Relaxed structures from a DFT study of interstitial H next to interstitial H in Y2O3 (Ia-3)

They can include metastable forms and reference structures, such as a clean host or a free molecule. Learned potentials proposed many of the starting structures, and made any amorphous part.

A periodic cell (H2O96Y64), relaxed in r2SCAN:
162
Lattice="0 -10.6089 -10.6089 10.6089 0 10.6089 -10.6089 -10.6089 0" pbc="T T T"
O -1.595 -11.867 -9.473
O -4.16 -14.309 -9.279
O -6.568 -17.051 -8.981
Y -7.954 -18.569 -7.952
Y -5 -15.932 -7.965
Y -2.652 -13.167 -8.043
Y -0.329 -10.594 -7.959
O -6.526 -14.707 -6.89
O -4.062 -11.754 -6.911
O 1.285 -9.451 -6.916
O -6.452 -19.604 -6.577
O -4.142 -17.472 -6.568
O -1.178 -12.228 -6.6
O -8.995 -17.192 -6.466
O -1.59 -9.332 -6.469
O -3.57 -14.517 -6.265
H -3.008 -14.101 -5.578
Y 0.004 -7.951 -5.645
Y -5.482 -13.079 -5.547
Y -2.598 -16.416 -5.255
Y -7.95 -15.579 -5.299
Y -2.64 -10.95 -5.308
Y 2.658 -10.265 -5.302
Y 0.009 -13.258 -4.972
Y -5.313 -18.579 -4.948
O -1.656 -14.65 -4.216
O 1.616 -11.886 -4.157
O -3.706 -9.346 -4.167
O -3.694 -19.952 -4.144
O -6.913 -17.215 -4.147
O -4.013 -12.278 -4.065
H -6.519 -11.795 -4.101
O -1.14 -17.563 -4.016
O -6.448 -14.396 -4.038
O 1.165 -9.001 -4.034
O -1.155 -6.915 -4.026
O -4.02 -17.116 -3.674
O 1.252 -14.75 -3.703
O -9.316 -14.739 -3.706
O -1.241 -11.776 -3.707
O 4.034 -9.458 -3.692
Y 2.646 -13.261 -2.656
Y -7.862 -13.159 -2.743
Y -5.024 -10.675 -2.737
Y 0.348 -10.606 -2.659
Y 5.648 -10.622 -2.653
Y -2.668 -7.972 -2.653
Y -0.329 -5.297 -2.655
Y -2.656 -18.596 -2.624
Y -5.641 -15.922 -2.642
Y -0.342 -15.922 -2.648
Y -2.632 -13.257 -2.632
Y 2.652 -7.958 -2.648
O -1.279 -20.063 -1.593
O 1.258 -17.045 -1.594
O -4.017 -14.762 -1.604
O 4.028 -11.776 -1.619
O -1.276 -9.454 -1.616
O 1.276 -6.467 -1.608
O -6.562 -11.743 -1.509
O -1.14 -14.325 -1.287
O -9.425 -12.207 -1.288
O 1.154 -12.218 -1.285
O -4.161 -9.015 -1.291
O 6.454 -9.008 -1.271
O 4.142 -6.917 -1.27
O -1.158 -3.702 -1.267
O -1.612 -17.196 -1.159
O -6.903 -14.624 -1.178
O 3.689 -14.634 -1.158
O -3.699 -11.894 -1.185
O 1.605 -9.335 -1.162
O -1.613 -6.581 -1.155
O 6.91 -11.888 -1.143
Y 0.002 -18.564 -0.335
Y -5.307 -13.262 -0.332
Y 5.296 -13.263 -0.347
Y -0.001 -7.957 -0.346
Y 2.647 -16.254 -0.001
Y -2.653 -15.575 0.003
Y 2.647 -10.954 -0.012
Y -7.957 -10.942 0.011
Y -2.669 -10.274 -0.026
Y 7.949 -10.251 -0.002
Y 2.655 -5.635 -0.01
Y -2.646 -4.969 0.006
Y -0.006 -13.262 0.337
Y -5.3 -7.973 0.321
Y 5.297 -7.948 0.349
Y 0.032 -2.652 0.32
O 1.594 -14.648 1.141
O -1.617 -11.887 1.148
O 3.688 -9.328 1.149
O 4.143 -12.216 1.238
O -6.908 -9.322 1.167
O -3.707 -6.58 1.166
O 6.915 -6.581 1.16
O 1.606 -4.03 1.159
O 1.17 -17.527 1.279
O -4.143 -14.311 1.28
O -6.459 -12.221 1.302
O -1.164 -9.004 1.27
O 9.453 -8.997 1.28
O 1.157 -6.91 1.274
O -1.275 -14.756 1.606
O 1.266 -11.776 1.583
O -4.03 -9.454 1.601
O 6.581 -9.444 1.604
O 4.029 -6.458 1.608
O -1.287 -4.121 1.621
O 1.272 -1.163 1.614
Y -2.653 -13.261 2.65
Y 2.647 -13.269 2.614
Y 4.938 -10.595 2.628
Y -2.646 -7.975 2.634
Y 0.344 -15.915 2.652
Y -5.646 -10.612 2.655
Y -0.335 -10.617 2.652
Y 2.652 -7.965 2.663
Y 7.954 -7.954 2.66
Y 0.341 -5.304 2.652
Y 5.65 -5.304 2.656
Y 2.657 -2.651 2.654
O -4.031 -11.769 3.698
O 1.286 -9.464 3.701
O -1.261 -6.498 3.693
O 9.339 -6.462 3.698
O 4.031 -4.145 3.699
O 1.172 -14.315 4.018
O -1.162 -12.222 4.024
O 3.608 -11.839 4.006
O 4.159 -8.998 4.043
O 6.472 -6.903 4.03
O 1.157 -3.695 4.025
O -1.612 -9.341 4.144
O 1.612 -6.578 4.145
O 6.917 -4.027 4.15
O 3.696 -1.272 4.151
Y 0.045 -8.003 4.95
Y 5.305 -2.653 4.961
Y -2.652 -10.962 5.306
Y 7.96 -5.648 5.31
Y 2.651 -4.952 5.302
Y 2.727 -10.309 5.384
Y -0.006 -13.269 5.644
Y 5.298 -7.932 5.659
O 1.507 -11.867 6.446
O 3.689 -6.537 6.472
O 8.997 -4.035 6.476
O 1.177 -9.004 6.592
O 4.14 -3.685 6.582
O 6.459 -1.619 6.585
O -1.302 -11.77 6.926
O 6.581 -6.455 6.92
O 4.047 -9.314 6.966
Y 0.334 -10.613 7.959
Y 2.644 -7.93 7.963
Y 4.958 -5.296 7.961
Y 7.957 -2.657 7.963
O 6.579 -4.15 9.029
O 4.14 -6.89 9.349
O 1.601 -9.319 9.461
